Relaxed structures: Fm-3m YP(100) on P-4m2 HgCdTe2(001) [zincblende (100)]

5 cells of YP(100) on 4 of HgCdTe2(001), with [031] along [010]; the film is strained by +2.8% and +2.8% in the plane and −0.5% along its normal. The learned potential PET-MAD placed the film on the substrate, for up to three pairs of terminations. DFT then relaxed up to 6 Å on each side of the interface, with the rest of the substrate held and the rest of the film rigid, and the same atoms of each slab alone.

The interface (16 Cd, 16 Hg, 25 P, 32 Te and 25 Y atoms), relaxed in r2SCAN+rVV10:
114
Lattice="0 9.2178 0 -9.2178 0 0 0 0 51.2" pbc="T T F"
Hg 0.001 0.001 6.795
Hg -4.608 4.61 6.795
Te -4.607 1.976 6.902
Te -0.002 2.632 6.913
Te -9.216 6.585 6.902
Te -4.611 7.241 6.913
Cd -6.909 2.296 8.604
Cd -2.306 2.296 8.606
Cd -6.915 6.905 8.606
Cd -2.3 6.905 8.604
Te -6.902 4.601 10.238
Te -2.317 4.601 10.237
Te -6.925 9.21 10.237
Te -2.294 9.21 10.238
Hg -4.609 0 11.885
Hg 0 0 11.885
Hg -4.609 4.609 11.885
Hg 0 4.609 11.885
Te -4.609 2.304 13.531
Te 0 2.304 13.531
Te -4.609 6.913 13.531
Te 0 6.913 13.531
Cd -6.913 2.304 15.163
Cd -2.304 2.304 15.163
Cd -6.913 6.913 15.163
Cd -2.304 6.913 15.163
Te -6.913 0 16.794
Te -2.304 0 16.794
Te -6.913 4.609 16.794
Te -2.304 4.609 16.794
Hg -4.609 0 18.44
Hg 0 0 18.44
Hg -4.609 4.609 18.44
Hg 0 4.609 18.44
Te -4.609 2.304 20.086
Te 0 2.304 20.086
Te -4.609 6.913 20.086
Te 0 6.913 20.086
Cd -6.913 2.304 21.718
Cd -2.304 2.304 21.718
Cd -6.913 6.913 21.718
Cd -2.304 6.913 21.718
Te -6.913 0 23.35
Te -2.304 0 23.35
Te -6.913 4.609 23.35
Te -2.304 4.609 23.35
Hg -4.609 0 24.995
Hg 0 0 24.995
Hg -4.609 4.609 24.995
Hg 0 4.609 24.995
Te -0.015 2.316 26.625
Te -4.604 6.924 26.621
Te -0.049 6.895 26.617
Te -4.563 2.289 26.666
Cd -6.894 2.516 28.237
Cd -6.971 7.058 28.206
Cd -2.276 2.068 28.345
Cd -2.317 6.65 28.29
Te -7.682 0.218 29.771
Te -6.119 4.879 29.808
Te -2.028 4.363 30.002
Te -2.454 8.908 29.982
Hg -5.109 9.025 30.664
Hg -8.601 4.19 30.75
Y -8.656 0.578 33.079
P -7.747 3.339 33.11
P -0.285 7.043 33.103
P -2.183 1.594 33.176
Y -4.872 2.532 33.242
Y -1.371 4.329 33.221
P -4.042 5.279 33.204
Y -6.755 6.117 33.16
Y -3.018 8.021 33.172
P -5.791 8.913 33.17
P -8.598 0.626 35.909
Y -7.731 3.396 35.95
P -6.779 6.16 35.937
Y -0.311 7.083 35.928
Y -2.149 1.547 35.953
P -4.956 2.479 35.952
P -1.249 4.326 35.983
Y -4.013 5.266 35.969
P -3.067 8.017 35.96
Y -5.841 8.927 35.965
Y -8.617 0.635 38.764
P -2.164 1.557 38.764
Y -4.929 2.479 38.764
P -7.695 3.401 38.764
Y -1.242 4.322 38.764
P -4.008 5.244 38.764
Y -6.773 6.166 38.764
P -0.321 7.088 38.764
Y -3.086 8.01 38.764
P -5.851 8.931 38.764
P -8.618 0.635 41.566
Y -2.162 1.557 41.598
P -4.931 2.479 41.566
Y -7.692 3.401 41.598
P -1.243 4.322 41.566
Y -4.005 5.244 41.598
P -6.774 6.166 41.566
Y -0.318 7.088 41.598
P -3.087 8.01 41.566
Y -5.849 8.931 41.598
Y -8.615 0.635 44.297
Y -4.928 2.478 44.297
Y -1.24 4.322 44.297
Y -6.771 6.166 44.297
Y -3.084 8.009 44.297
P -2.16 1.557 44.419
P -7.691 3.401 44.419
P -4.004 5.244 44.419
P -0.317 7.088 44.419
P -5.847 8.931 44.419

The strained slab of Fm-3m YP(100) alone (25 P and 25 Y atoms), relaxed in r2SCAN+rVV10:
50
Lattice="0 9.2178 0 -9.2178 0 0 0 0 25.6" pbc="T T F"
P -2.157 1.557 7.147
P -7.688 3.401 7.147
P -4.001 5.244 7.147
P -0.314 7.088 7.147
P -5.844 8.931 7.147
Y -8.61 0.635 7.269
Y -4.923 2.479 7.269
Y -1.236 4.322 7.269
Y -6.766 6.166 7.269
Y -3.079 8.009 7.269
P -8.61 0.635 9.995
Y -2.158 1.557 9.977
P -4.923 2.479 9.995
Y -7.688 3.401 9.977
P -1.236 4.322 9.995
Y -4.001 5.244 9.977
P -6.767 6.166 9.995
Y -0.314 7.088 9.977
P -3.079 8.01 9.995
Y -5.845 8.931 9.977
Y -8.611 0.636 12.8
P -2.158 1.557 12.8
Y -4.923 2.479 12.8
P -7.689 3.401 12.8
Y -1.236 4.323 12.8
P -4.002 5.245 12.8
Y -6.767 6.166 12.8
P -0.315 7.088 12.8
Y -3.08 8.01 12.8
P -5.845 8.932 12.8
P -8.612 0.636 15.602
Y -2.155 1.558 15.634
P -4.925 2.479 15.602
Y -7.686 3.401 15.634
P -1.237 4.323 15.602
Y -3.999 5.245 15.634
P -6.768 6.166 15.602
Y -0.312 7.088 15.634
P -3.081 8.01 15.602
Y -5.843 8.932 15.634
Y -8.609 0.635 18.333
Y -4.922 2.479 18.333
Y -1.234 4.322 18.333
Y -6.765 6.166 18.333
Y -3.078 8.009 18.333
P -2.154 1.558 18.455
P -7.685 3.401 18.455
P -3.998 5.245 18.455
P -0.31 7.088 18.455
P -5.841 8.932 18.455
